Relaxed structures from a DFT study of these cases:
- an O vacancy with added 2 H near the interface of amorphous HfO2 on amorphous SiO2
- an O vacancy near the interface of amorphous HfO2 on amorphous SiO2

They can include metastable forms and reference structures, such as a clean host or a free molecule. Learned potentials proposed many of the starting structures, and made any amorphous part.

A periodic cell (H2Hf40O149Si35, charge +3, net moment 1 μB), relaxed in r2SCAN:
226
Lattice="11 0 0 0 11 0 0 0 24.3671" pbc="T T T"
Si 8.01 2.421 0.202
O 7.115 3.819 0.196
Hf 3.29 10.78 0.237
O 0.765 8.716 0.394
O 1.245 3.291 0.548
Hf 4.372 7.636 0.915
O 7.033 1.321 0.958
O 9.345 2.871 1.056
Hf 10.728 4.702 1.075
O 8.866 5.885 1.166
O 6.303 8.024 1.209
Hf 10.814 10.319 1.217
O 1.606 0.28 1.308
O 9.068 8.748 1.342
Hf 7.303 10.11 1.472
O 9.101 0.202 1.936
O 3.991 0.89 1.875
O 3.367 9.247 1.937
Hf 2.266 2.159 2.065
O 0.68 5.984 2.294
O 4.214 3.366 2.487
O 3.524 6.708 2.523
Hf 5.702 1.962 2.651
Hf 7.891 4.987 2.672
O 0.249 9.114 2.902
O 5.866 10.807 2.901
O 0.286 1.684 2.97
O 7.443 3.037 3.003
Hf 9.31 1.945 3.069
O 9.788 4.281 3.141
Hf 1.737 7.697 3.226
O 7.638 9.197 3.29
O 1.72 3.67 3.413
Hf 9.406 8.27 3.357
Hf 3.736 10.494 3.507
O 6.029 5.326 3.597
Hf 3.954 5.029 3.684
O 2.639 1.111 3.97
O 8.278 6.528 3.99
O 8.27 0.639 4.332
Hf 0.352 5.116 4.316
O 10.948 7.193 4.461
O 2.753 8.831 4.546
O 5.469 1.709 4.604
O 2.201 6.054 4.646
Hf 6.732 10.179 4.818
Hf 1.153 2.111 4.94
O 10.02 2.457 5.128
O 9.356 9.111 5.244
O 4.735 10.22 5.2
O 3.832 3.898 5.393
Hf 6.673 6.306 5.363
O 6.2 8.245 5.373
O 4.58 6.318 5.541
O 0.324 0.272 5.581
O 1.188 3.98 5.853
O 10.121 5.465 6.04
Hf 9.257 0.377 6.055
Hf 4.211 8.39 6.122
Hf 4.455 2.132 6.24
Hf 9.972 7.51 6.33
O 7.566 4.768 6.493
O 2.413 1.667 6.632
Hf 2.737 5.217 6.619
Hf 9.339 3.647 6.681
O 7.394 10.7 6.666
O 8.106 7.179 7.034
O 8.485 1.893 7.137
Hf 1.03 10.211 7.079
O 2.954 9.813 7.249
O 0.614 8.176 7.294
O 4.973 0.575 7.479
O 3.192 7.057 7.524
O 5.817 2.872 7.561
O 9.979 10.267 7.693
O 5.178 8.706 7.923
O 0.021 3.1 8.046
O 3.322 3.794 8.031
O 1.174 5.599 8.136
Hf 6.872 1.073 8.221
O 5.573 5.729 8.286
Hf 7.662 5.779 8.431
Hf 1.867 2.285 8.51
O 8.896 4.148 8.647
O 1.005 0.409 8.68
Hf 4.105 10.437 8.877
Hf 1.748 7.398 8.996
Hf 5.109 3.875 9.185
Hf 4.792 7.368 9.307
Hf 10.834 4.658 9.382
O 9.521 6.418 9.417
O 3.41 1.387 9.493
O 6.18 10.453 9.5
O 3.186 8.7 9.638
O 8.519 0.943 9.66
Hf 10.166 10.724 9.681
O 6.967 7.322 9.932
O 0.398 8.801 9.896
O 5.962 2.149 10.146
O 6.88 4.601 10.115
O 3.309 6.162 10.063
Hf 8.016 2.932 10.313
O 1.402 3.549 10.312
O 8.982 9.205 10.625
O 0.808 6.239 10.73
H 6.896 6.7 10.678
Hf 10.209 7.577 10.816
Hf 7.025 9.473 10.929
O 9.853 3.663 11.009
O 4.014 3.775 10.998
O 10.923 0.828 11.099
O 5.199 8.355 11.237
O 4.063 10.679 11.226
Hf 4.23 1.759 11.405
Hf 2.537 5.072 11.559
Hf 0.316 2.544 11.86
Si 4.205 9.337 12.097
O 7.28 10.904 12.195
O 2.395 1.933 12.34
O 7.901 2.409 12.472
O 2.868 8.715 12.745
O 9.837 7.173 12.876
O 5.428 1.647 12.971
O 0.989 4.323 13.025
Si 6.943 1.173 13.115
H 8.491 2.896 13.08
O 3.444 5.918 13.102
O 7.349 8.183 13.101
O 5.155 9.696 13.402
Si 1.864 1.442 13.834
O 0.324 1.903 13.771
Si 8.438 7.247 13.847
O 1.988 10.861 13.902
Si 2.224 9.315 14.12
O 7.812 5.834 14.23
O 0.777 8.607 14.236
Si 6.112 8.675 14.186
O 9.589 4.006 14.299
Si 10.758 7.431 14.387
Si 0.213 4.415 14.478
Si 4.306 6.016 14.458
O 5.363 7.29 14.465
O 7.445 0.946 14.616
O 5.077 4.596 14.646
O 0.348 6.033 14.774
O 2.8 2.181 14.886
O 9.338 7.847 15.072
Si 8.406 4.665 15.239
O 7.008 9.43 15.296
O 3.126 9.11 15.427
O 7.194 3.741 15.769
O 3.455 6.235 15.827
Si 7.696 10.865 15.785
O 0.692 3.789 15.87
Si 5.571 3.845 16.009
O 9.264 10.909 16.188
O 4.946 2.368 16.267
Si 3.39 1.924 16.373
O 9.189 5.306 16.47
O 3.047 0.403 16.752
O 0.337 1.369 16.9
Si 3.362 9.837 16.873
O 6.963 0.286 17.142
Si 0.916 2.873 17.191
O 5.039 4.731 17.27
Si 4.157 6.107 17.296
O 4.89 9.818 17.295
O 2.524 2.828 17.401
Si 9.996 0.638 17.461
O 5.239 7.276 17.56
O 2.501 9.007 17.935
Si 8.954 5.699 18.023
O 7.6 6.508 18.122
Si 6.144 10.322 18.133
O 9.153 1.826 18.21
O 3.028 6.379 18.423
O 0.191 3.42 18.535
O 10.196 6.604 18.478
O 6.963 8.989 18.543
Si 6.442 7.461 18.627
O 10.28 10.527 18.597
O 8.761 4.354 18.877
Si 9.701 3.072 19.109
Si 2.632 7.842 19.06
O 5.844 0.171 19.461
O 1.197 7.737 19.717
Si 10.68 7.272 19.863
O 5.995 7.068 20.135
Si 9.808 10.19 20.116
O 3.716 8.322 20.179
O 9.81 8.582 20.263
O 8.319 10.743 20.429
Si 6.9 0.49 20.642
O 9.63 2.776 20.711
O 7.126 2.079 20.754
O 10.557 6.151 21.034
Si 4.782 7.524 21.114
O 10.861 10.911 21.126
Si 8.281 2.809 21.618
O 3.996 6.253 21.723
O 6.204 0.005 22.013
O 7.795 4.295 22.023
O 5.421 8.492 22.272
O 1.023 1.9 22.543
O 1.162 7.522 22.488
Si 0.445 0.366 22.552
Si 10.797 6.593 22.574
O 2.634 4.125 22.783
O 5.232 4.206 22.786
Si 3.911 5.147 22.913
O 1.758 10.324 22.885
Si 6.095 9.77 23.011
O 8.432 2.031 23.054
O 9.553 7.481 23.05
Si 6.722 4.668 23.183
Si 1.646 8.707 23.435
Si 1.997 2.811 23.481
O 6.811 6.221 23.508
O 10.962 5.378 23.633
O 7.519 9.432 23.734
O 10.456 0.087 23.77
O 3.215 8.669 23.861
O 3.101 1.793 24.108
O 3.949 5.961 24.309
Hf 8.111 7.475 24.325
O 5.265 10.256 24.342

A periodic cell (H2Hf40O149Si35, charge +2), relaxed in r2SCAN:
226
Lattice="11 0 0 0 11 0 0 0 24.3671" pbc="T T T"
Si 8.024 2.394 0.196
O 7.119 3.782 0.178
Hf 3.288 10.772 0.215
O 0.744 8.713 0.383
O 1.262 3.265 0.543
O 7.036 1.293 0.938
Hf 4.366 7.626 0.91
O 9.365 2.837 1.04
Hf 10.736 4.686 1.083
O 8.864 5.85 1.158
O 6.302 8.005 1.207
Hf 10.816 10.319 1.233
O 1.609 0.279 1.289
O 9.061 8.719 1.359
Hf 7.307 10.085 1.481
O 9.094 0.186 1.932
O 3.972 0.895 1.857
O 3.365 9.238 1.915
Hf 2.244 2.146 2.086
O 0.686 5.972 2.287
O 4.212 3.37 2.498
O 3.541 6.695 2.517
Hf 5.701 1.957 2.592
Hf 7.908 4.992 2.697
O 0.264 9.107 2.902
O 5.837 10.766 2.857
O 0.282 1.607 2.978
O 7.445 3.035 2.961
Hf 9.312 1.937 3.078
O 9.797 4.271 3.132
Hf 1.746 7.671 3.233
O 7.648 9.218 3.317
O 1.649 3.627 3.406
Hf 9.417 8.286 3.394
Hf 3.732 10.483 3.49
O 6.054 5.338 3.616
Hf 4.003 5.034 3.72
O 2.672 1.126 4.001
O 8.297 6.546 3.996
O 8.285 0.642 4.326
Hf 0.365 5.102 4.335
O 5.553 1.652 4.527
O 10.968 7.191 4.473
O 2.793 8.815 4.52
O 2.221 6.035 4.626
Hf 6.697 10.233 4.814
Hf 1.135 2.101 4.964
O 10.03 2.49 5.12
O 4.689 10.299 5.226
O 9.374 9.108 5.277
O 3.831 3.84 5.378
Hf 6.694 6.344 5.395
O 6.153 8.289 5.353
O 0.307 0.27 5.624
O 4.593 6.301 5.563
O 1.222 3.977 5.858
O 10.134 5.462 6.035
Hf 9.231 0.37 6.083
Hf 4.413 1.982 6.114
Hf 4.194 8.417 6.152
Hf 9.98 7.5 6.357
O 7.567 4.765 6.473
O 2.38 1.635 6.643
Hf 2.781 5.204 6.643
O 7.358 10.74 6.647
Hf 9.327 3.666 6.699
O 8.084 7.165 6.999
O 8.472 1.917 7.118
Hf 1 10.277 7.178
O 0.6 8.229 7.306
O 2.925 9.831 7.286
O 5.665 2.832 7.411
O 4.957 0.563 7.493
O 3.199 7.081 7.515
O 9.94 10.315 7.744
O 5.18 8.717 7.936
O 0.043 3.142 8.042
O 3.309 3.846 8.073
O 1.181 5.651 8.104
Hf 6.836 1.199 8.228
O 5.578 5.742 8.295
Hf 1.901 2.348 8.504
Hf 7.641 5.766 8.454
O 8.956 4.216 8.657
O 0.937 0.503 8.764
Hf 4.135 10.457 8.912
Hf 1.757 7.447 8.994
Hf 5.232 3.853 9.124
O 9.553 6.497 9.347
Hf 4.801 7.38 9.33
Hf 10.861 4.723 9.36
O 3.383 1.386 9.52
O 6.227 10.486 9.477
O 8.517 1.102 9.633
O 3.202 8.732 9.653
Hf 10.108 10.845 9.731
O 6.971 7.368 9.935
O 0.415 8.862 9.892
O 3.292 6.221 10.058
O 5.939 2.145 10.171
Hf 7.974 3.085 10.323
O 1.425 3.565 10.295
O 6.909 4.774 10.318
H 6.914 6.688 10.642
O 8.976 9.272 10.617
O 0.808 6.284 10.701
Hf 10.207 7.637 10.774
Hf 7.01 9.489 10.917
O 9.88 3.724 11
O 4.017 3.814 11.029
O 4.171 10.722 11.225
O 10.82 0.832 11.275
O 5.184 8.368 11.271
Hf 4.222 1.819 11.418
Hf 2.569 5.125 11.561
Hf 0.337 2.61 11.788
Si 4.231 9.396 12.125
O 7.276 10.92 12.189
O 2.355 1.803 12.38
O 7.888 2.444 12.47
O 2.82 8.937 12.739
O 9.846 7.127 12.815
O 1.06 4.33 12.937
O 5.426 1.67 12.985
Si 6.946 1.198 13.099
H 8.496 2.903 13.087
O 3.456 6.029 13.099
O 7.373 8.17 13.094
O 5.185 9.699 13.437
Si 8.465 7.204 13.8
Si 1.788 1.44 13.881
O 0.358 2.243 13.876
O 1.517 10.869 14.017
Si 2.106 9.386 14.13
O 7.827 5.792 14.179
Si 6.164 8.677 14.189
O 9.54 3.885 14.289
Si 10.786 7.249 14.345
O 0.857 8.386 14.257
Si 0.223 4.135 14.408
Si 4.308 6.067 14.461
O 5.405 7.304 14.513
O 7.463 0.958 14.601
O 5.024 4.613 14.64
O 0.272 5.815 14.689
O 2.821 2.022 14.934
O 9.385 7.751 15.033
Si 8.405 4.632 15.204
O 7.084 9.431 15.283
O 3.094 9.294 15.387
O 7.165 3.746 15.743
O 3.457 6.296 15.833
Si 7.743 10.876 15.758
O 0.685 3.767 15.919
Si 5.554 3.856 15.987
O 9.314 10.935 16.159
O 4.954 2.374 16.271
Si 3.413 1.911 16.438
O 9.166 5.271 16.453
O 0.393 1.346 16.947
Si 3.396 9.858 16.883
O 3.103 0.431 16.966
O 7.021 0.27 17.135
Si 0.941 2.869 17.228
O 4.952 9.787 17.196
O 5.026 4.736 17.256
Si 4.148 6.109 17.299
O 2.553 2.868 17.418
Si 10.029 0.626 17.46
O 5.229 7.269 17.602
O 2.564 8.964 17.914
Si 8.953 5.67 18.001
O 7.595 6.473 18.131
Si 6.175 10.294 18.089
O 9.181 1.813 18.204
O 3.02 6.345 18.435
O 10.192 6.581 18.464
O 6.982 8.964 18.532
O 0.218 3.395 18.583
Si 6.452 7.441 18.64
O 10.278 10.497 18.588
O 8.777 4.333 18.872
Si 9.715 3.054 19.117
Si 2.641 7.817 19.059
O 5.842 0.136 19.419
O 1.189 7.742 19.688
Si 10.68 7.251 19.847
Si 9.802 10.165 20.106
O 6.014 7.065 20.154
O 3.715 8.294 20.188
O 9.803 8.557 20.254
O 8.311 10.716 20.406
Si 6.886 0.453 20.614
O 7.11 2.041 20.742
O 9.617 2.746 20.713
O 10.569 6.133 21.024
Si 4.784 7.498 21.122
O 10.842 10.892 21.125
Si 8.262 2.775 21.609
O 3.998 6.217 21.707
O 7.773 4.262 22.005
O 6.19 10.953 21.978
O 5.412 8.453 22.293
O 0.999 1.888 22.537
O 1.152 7.512 22.482
Si 0.427 0.351 22.552
Si 10.794 6.573 22.57
O 2.624 4.107 22.771
O 5.222 4.183 22.796
Si 3.903 5.126 22.91
O 1.744 10.311 22.871
O 8.426 1.999 23.042
O 9.541 7.451 23.042
Si 6.095 9.741 23.009
Si 6.718 4.641 23.18
Si 1.631 8.698 23.432
Si 1.997 2.785 23.467
O 6.816 6.193 23.509
O 10.965 5.361 23.631
O 7.519 9.408 23.73
O 10.447 0.072 23.776
O 3.2 8.658 23.85
O 3.116 1.757 24.037
O 3.935 5.954 24.295
Hf 8.112 7.451 24.336
O 5.259 10.242 24.326

A periodic cell (H2Hf40O149Si35, charge +2), relaxed in r2SCAN:
226
Lattice="11 0 0 0 11 0 0 0 24.3671" pbc="T T T"
O 7.055 3.672 0.111
Hf 8.034 7.366 0.085
Si 8.047 2.373 0.188
Hf 3.265 10.729 0.275
O 1.19 3.281 0.541
O 0.84 8.617 0.469
O 7.101 1.22 0.925
Hf 4.358 7.569 0.91
O 9.356 2.812 1.084
Hf 10.625 4.658 1.085
O 6.267 8.05 1.243
Hf 10.807 10.241 1.161
O 1.528 0.283 1.321
O 9.062 8.722 1.35
O 8.727 5.804 1.372
Hf 7.297 10.078 1.461
O 3.954 0.842 1.895
O 3.355 9.234 1.908
O 9.182 0.165 1.992
Hf 2.277 2.174 2.06
O 0.609 5.971 2.243
O 4.298 3.296 2.398
O 3.455 6.685 2.481
Hf 5.724 1.895 2.638
O 7.443 2.967 2.95
O 0.244 9.14 2.923
O 5.825 10.75 2.879
O 0.339 1.837 3.083
Hf 9.315 1.908 3.093
Hf 7.886 4.948 3.051
O 1.963 3.869 3.203
O 9.839 4.169 3.203
Hf 1.692 7.674 3.175
O 7.622 9.205 3.292
Hf 9.4 8.327 3.368
Hf 3.833 4.923 3.55
O 5.943 5.47 3.496
Hf 3.68 10.47 3.52
O 2.601 1.105 3.979
Hf 0.428 5.041 4.237
O 8.353 6.67 4.179
O 8.21 0.607 4.356
O 10.949 7.136 4.41
O 2.714 8.8 4.502
O 5.445 1.648 4.599
O 2.21 6.04 4.626
Hf 6.657 10.161 4.796
Hf 1.094 1.919 5.065
O 9.967 2.284 5.214
O 4.659 10.212 5.223
O 3.929 3.898 5.329
O 7.579 4.426 5.345
O 6.123 8.234 5.327
O 9.324 9.084 5.306
Hf 6.504 6.278 5.378
O 0.296 0.132 5.738
O 1.282 3.851 5.707
O 4.521 6.299 5.689
O 10.169 5.253 5.929
Hf 9.193 0.354 6.095
Hf 9.749 7.24 6.116
Hf 4.106 8.37 6.133
Hf 4.461 2.153 6.252
Hf 8.991 3.64 6.457
Hf 2.739 5.159 6.563
O 2.463 1.633 6.651
O 7.303 10.63 6.678
O 7.925 6.707 6.963
O 8.362 1.845 7.191
Hf 0.797 9.954 7.237
O 2.767 9.732 7.302
O 2.944 7.067 7.362
O 0.197 7.928 7.36
O 4.891 0.539 7.513
O 5.912 2.831 7.563
O 9.8 10.314 7.81
O 5.039 8.633 7.93
O 0.034 2.926 8.041
O 3.386 3.696 7.973
O 1.196 5.44 8.078
Hf 6.774 0.909 8.21
O 8.876 4.39 8.35
O 5.579 5.715 8.368
Hf 1.851 2.17 8.524
H 9.999 7.282 8.643
O 0.959 0.312 8.723
Hf 7.565 5.952 8.836
Hf 3.999 10.357 8.919
Hf 1.734 7.269 8.962
Hf 5.106 3.828 9.183
Hf 10.796 4.504 9.206
O 9.617 6.654 9.304
O 3.375 1.284 9.544
Hf 4.828 7.391 9.464
O 6.065 10.37 9.549
O 8.432 1.02 9.67
O 3.142 8.601 9.673
O 0.425 8.796 9.8
Hf 10.102 10.771 9.762
O 6.916 7.511 9.879
O 3.308 6.08 9.974
O 5.958 2.101 10.075
O 6.935 4.468 10.121
O 1.349 3.466 10.315
O 0.78 6.137 10.614
Hf 7.944 2.77 10.651
O 9.06 9.23 10.702
O 9.774 3.661 10.882
O 3.998 3.71 10.961
Hf 10.378 7.642 11.025
Hf 7.048 9.347 10.989
O 10.836 0.896 11.16
O 5.099 8.343 11.36
O 3.907 10.624 11.356
Hf 4.165 1.693 11.451
Hf 2.5 5.006 11.49
Hf 0.22 2.61 11.945
O 7.231 10.921 12.116
Si 4.219 9.355 12.288
O 2.354 1.929 12.386
O 7.83 2.413 12.528
H 1.55 8.15 12.619
O 0.58 7.905 12.705
O 7.333 8.252 12.936
O 5.385 1.601 12.971
O 1.013 4.357 13.008
O 3.418 5.951 12.971
Si 6.937 1.167 13.099
O 2.926 8.742 13.107
Si 8.593 7.147 13.18
O 5.243 9.725 13.503
O 0.313 1.901 13.82
Si 1.854 1.47 13.904
O 7.851 5.958 14.033
O 2.021 10.895 14.087
O 9.666 4.16 14.246
Si 6.242 8.617 14.153
Si 4.301 6.056 14.322
O 5.409 7.261 14.331
Si 0.112 7.653 14.331
O 9.545 7.964 14.311
Si 0.242 4.566 14.47
O 4.997 4.605 14.53
Si 2.408 9.427 14.54
O 7.407 0.831 14.59
O 0.433 6.157 14.723
O 2.805 2.221 14.938
Si 8.411 4.831 15.064
O 1.083 8.678 15.074
O 7.117 9.294 15.328
O 7.204 3.894 15.626
O 3.461 6.374 15.687
O 3.522 9.364 15.679
O 0.713 3.889 15.843
Si 7.666 10.791 15.776
Si 5.596 3.966 15.907
O 4.98 2.509 16.275
O 9.111 5.508 16.35
O 9.211 10.923 16.26
Si 3.435 2.059 16.424
O 0.334 1.447 16.873
O 6.778 0.228 17.038
O 3.165 0.57 16.953
O 5.076 4.911 17.134
Si 4.208 6.293 17.142
Si 0.918 2.962 17.152
Si 3.404 10.006 17.175
O 2.521 2.971 17.403
O 5.324 7.444 17.378
Si 10.023 0.668 17.462
Si 8.9 5.733 17.931
O 2.329 9.148 18.013
O 4.738 9.868 17.995
O 7.564 6.533 18.183
O 9.174 1.811 18.268
O 3.108 6.557 18.297
Si 6.204 10.392 18.273
O 0.177 3.5 18.486
O 10.151 6.586 18.461
Si 6.429 7.555 18.565
O 7.061 9.051 18.578
O 10.372 10.549 18.576
O 8.711 4.34 18.715
Si 9.701 3.131 19.067
Si 2.571 7.909 19.05
O 6.091 0.348 19.534
O 1.178 7.576 19.712
Si 10.634 7.229 19.851
O 5.846 7.142 20.02
Si 9.93 10.2 20.097
O 3.574 8.374 20.248
O 9.848 8.596 20.237
O 8.505 10.83 20.518
Si 7.096 0.575 20.749
O 9.714 2.939 20.688
O 7.251 2.166 20.856
O 10.433 6.15 21.051
Si 4.704 7.567 21.085
O 0.048 10.861 21.075
Si 8.419 2.919 21.662
O 3.971 6.276 21.732
O 6.367 0.027 22.073
O 7.866 4.379 22.076
O 5.421 8.528 22.206
Si 0.492 0.302 22.548
O 1.056 7.49 22.514
O 1.038 1.842 22.572
Si 10.674 6.574 22.595
O 5.226 4.195 22.684
O 2.623 4.091 22.776
Si 3.903 5.122 22.882
O 1.785 10.258 22.95
Si 6.111 9.761 23.003
O 8.62 2.083 23.059
O 9.442 7.446 23.122
Si 6.697 4.622 23.183
Si 1.978 2.794 23.507
Si 1.656 8.618 23.463
O 10.818 5.335 23.637
O 6.725 6.161 23.602
O 10.437 10.957 23.696
O 3.231 8.563 23.842
O 7.485 9.352 23.782
O 3.071 1.791 24.181
O 3.947 5.883 24.308
O 5.22 10.273 24.281

A periodic cell (H2Hf40O149Si35, charge +2), relaxed in r2SCAN:
226
Lattice="11 0 0 0 11 0 0 0 24.3671" pbc="T T T"
O 7.039 3.716 0.079
Hf 8.022 7.391 0.08
Si 7.998 2.401 0.178
Hf 3.273 10.759 0.245
O 0.804 8.671 0.494
O 1.184 3.298 0.556
O 7.04 1.277 0.939
Hf 4.335 7.59 0.897
O 9.311 2.837 1.078
Hf 10.605 4.66 1.109
O 6.241 8.046 1.218
Hf 10.782 10.309 1.213
O 1.554 0.283 1.294
O 9.039 8.752 1.35
O 8.709 5.87 1.438
Hf 7.257 10.116 1.456
O 3.948 0.888 1.884
O 3.364 9.262 1.898
O 9.079 0.171 1.968
Hf 2.218 2.139 2.057
O 0.654 5.918 2.262
O 4.2 3.372 2.486
O 3.441 6.702 2.481
Hf 5.664 1.957 2.674
O 0.207 9.159 2.933
O 5.808 10.801 2.908
O 0.223 1.661 2.997
O 7.379 3.04 2.962
Hf 9.256 1.926 3.073
Hf 7.881 5 3.113
O 9.809 4.189 3.211
Hf 1.65 7.68 3.166
O 7.554 9.191 3.281
O 1.707 3.622 3.412
Hf 9.347 8.338 3.35
Hf 3.683 10.482 3.499
Hf 3.925 5.04 3.643
O 5.939 5.509 3.589
O 2.55 1.059 3.949
O 8.162 0.641 4.344
Hf 0.393 5.048 4.287
O 8.321 6.703 4.273
O 10.911 7.149 4.367
O 2.695 8.798 4.497
O 5.381 1.693 4.626
O 2.184 6.033 4.62
Hf 6.65 10.154 4.816
Hf 1.1 2.045 4.967
O 9.948 2.379 5.193
O 4.651 10.205 5.218
O 9.282 9.136 5.271
O 3.876 3.902 5.358
O 7.581 4.456 5.42
O 6.128 8.228 5.414
Hf 6.51 6.272 5.547
O 0.233 0.231 5.621
O 4.47 6.317 5.587
O 1.234 3.915 5.834
O 10.151 5.322 5.968
Hf 9.149 0.435 6.072
Hf 9.75 7.315 6.103
Hf 4.094 8.384 6.109
Hf 4.428 2.172 6.303
Hf 9.015 3.684 6.513
O 2.401 1.638 6.621
Hf 2.727 5.155 6.584
O 7.275 10.694 6.687
O 8.01 6.792 7.033
Hf 0.786 10.085 7.092
O 8.324 1.905 7.188
O 0.295 8.038 7.223
O 2.714 9.674 7.322
O 3.1 7.02 7.467
O 4.843 0.544 7.55
O 5.853 2.874 7.599
O 9.799 10.338 7.739
O 5.028 8.741 7.905
O 3.353 3.687 7.979
O 0.009 2.989 8.085
O 1.167 5.537 8.07
O 5.728 5.756 8.139
Hf 6.724 0.982 8.243
O 8.861 4.394 8.441
Hf 1.838 2.207 8.513
O 0.927 0.356 8.65
Hf 1.608 7.416 8.791
Hf 7.618 6.009 8.89
H 9.873 7.423 8.867
Hf 3.951 10.325 8.931
Hf 10.819 4.56 9.249
Hf 5.052 3.954 9.262
Hf 4.8 7.339 9.315
O 9.645 6.662 9.43
O 3.317 1.254 9.546
O 8.428 1.079 9.641
O 3.092 8.478 9.662
O 0.277 8.873 9.733
O 5.997 10.439 9.665
Hf 10.138 10.811 9.685
O 6.93 7.635 9.825
O 3.713 5.75 9.933
O 5.965 2.176 10.045
O 6.865 4.586 10.17
O 1.367 3.524 10.313
Hf 7.954 2.861 10.587
O 1.004 6.274 10.583
O 9.798 3.736 10.915
O 9.099 9.361 10.987
O 10.851 0.958 11.063
O 3.996 3.588 11.063
Hf 6.82 9.301 11.093
Hf 10.592 7.653 11.205
O 5.001 8.198 11.259
O 3.803 10.499 11.299
Hf 4.148 1.596 11.436
Hf 2.603 5.012 11.495
H 8.96 9.953 11.778
Hf 0.237 2.637 11.951
Si 4.133 9.217 12.219
O 7.553 10.847 12.16
O 2.347 1.833 12.38
O 7.861 2.413 12.445
O 5.483 1.402 12.844
O 0.486 8.008 12.826
O 7.4 8.127 12.912
Si 7.062 1.119 13.04
O 1.072 4.337 13.005
O 3.498 5.917 12.985
Si 8.67 7.046 13.225
O 3.007 8.634 13.184
O 5.429 9.635 13.169
O 0.292 1.868 13.789
Si 1.81 1.347 13.876
O 7.858 5.846 14.005
O 1.858 10.761 13.987
Si 6.307 8.581 14.084
O 9.716 4.12 14.255
Si 4.356 6.042 14.346
O 5.429 7.281 14.348
Si 0.108 7.636 14.376
Si 0.29 4.551 14.472
O 5.07 4.598 14.544
O 9.503 7.836 14.458
Si 2.35 9.338 14.512
O 7.472 0.891 14.574
O 0.478 6.126 14.727
O 2.799 2.019 14.934
Si 8.442 4.765 15.071
O 1.092 8.6 15.205
O 7.112 9.352 15.238
O 7.247 3.815 15.642
O 3.525 9.448 15.603
O 3.529 6.338 15.721
Si 7.701 10.818 15.742
O 0.752 3.843 15.832
Si 5.638 3.907 15.909
O 4.992 2.449 16.21
O 9.246 10.899 16.239
Si 3.456 1.989 16.415
O 9.109 5.479 16.356
O 0.376 1.403 16.861
O 6.819 0.223 17.017
O 3.219 0.549 17.076
Si 0.958 2.921 17.142
Si 3.438 9.97 17.14
O 5.113 4.821 17.157
Si 4.279 6.225 17.172
Si 10.062 0.628 17.45
O 2.564 2.953 17.361
O 5.431 7.34 17.385
Si 8.961 5.691 17.945
O 4.812 9.756 17.882
O 2.379 9.087 17.972
Si 6.238 10.344 18.223
O 9.213 1.766 18.259
O 3.19 6.517 18.33
O 7.66 6.505 18.303
O 0.228 3.436 18.493
O 10.239 6.52 18.459
O 7.126 9.026 18.539
Si 6.5 7.526 18.591
O 10.404 10.514 18.572
O 8.767 4.289 18.707
Si 2.622 7.879 19.04
Si 9.745 3.077 19.067
O 6.073 0.28 19.499
O 1.237 7.54 19.722
Si 10.691 7.195 19.847
O 5.89 7.171 20.051
Si 9.937 10.17 20.087
O 3.613 8.398 20.227
O 9.899 8.563 20.22
O 8.489 10.767 20.482
Si 7.086 0.531 20.704
O 9.724 2.889 20.692
O 7.26 2.121 20.801
O 10.467 6.138 21.067
Si 4.719 7.584 21.086
O 0.007 10.868 21.097
Si 8.402 2.886 21.634
O 3.958 6.297 21.712
O 6.355 0.018 22.044
O 7.843 4.352 22.016
O 5.404 8.53 22.24
O 1.043 7.511 22.548
Si 0.463 0.33 22.562
O 1.009 1.872 22.579
Si 10.665 6.59 22.608
O 5.213 4.221 22.654
O 2.604 4.121 22.779
Si 3.893 5.146 22.863
Si 6.11 9.772 23.001
O 1.762 10.289 22.952
O 8.569 2.076 23.053
Si 6.695 4.641 23.132
O 9.43 7.468 23.114
Si 1.964 2.82 23.505
O 6.757 6.18 23.543
Si 1.621 8.659 23.486
O 10.429 0 23.734
O 10.786 5.36 23.671
O 3.203 8.604 23.847
O 7.483 9.377 23.783
O 3.065 1.811 24.155
O 3.949 5.911 24.287
O 5.235 10.301 24.288
